Relaxed surfaces of Ba3O14 (Amm2)

Miller indices refer to the conventional cell with roughly a = 12.8 Å, b = 4.8 Å, c = 8.3 Å. A slab's termination, or an adsorbate's site, needn't be the most stable one. Unless it was free, the lattice is the bulk crystal's, which may come from another functional.

A (100) slab (6 Ba and 28 O atoms, net moment 8 μB), relaxed in r2SCAN+rVV10:
34
Lattice="4.7871 0 0 -0.0156 8.2825 0 0 0 28.5503" pbc="T T F"
O 3.887 2.801 7.49
O 2.849 3.188 7.964
O 2.288 0.781 9.825
O 4.666 4.911 9.833
O 4.664 2.732 10.324
O 2.272 6.878 10.286
Ba 2.276 4.022 10.896
Ba 4.664 8.163 10.879
O 2.285 1.12 11.103
O 4.671 5.265 11.106
O 4.674 2.918 11.642
O 2.271 7.048 11.608
O 4.675 0.26 13.632
O 2.277 1.662 13.672
O 2.274 4.398 13.653
O 4.663 5.797 13.672
Ba 4.669 3.024 14.336
Ba 2.268 7.166 14.31
O 4.675 0.256 14.992
O 2.277 1.656 14.974
O 2.274 4.402 15.014
O 4.663 5.803 14.974
O 4.673 2.907 17.038
O 2.273 7.059 17.004
O 2.285 1.124 17.54
O 4.671 5.261 17.542
Ba 4.662 8.163 17.75
Ba 2.279 4.022 17.766
O 2.263 6.874 18.322
O 4.674 2.738 18.36
O 2.28 0.77 18.812
O 4.674 4.923 18.82
O 0.45 7.334 20.683
O 1.491 6.951 21.157
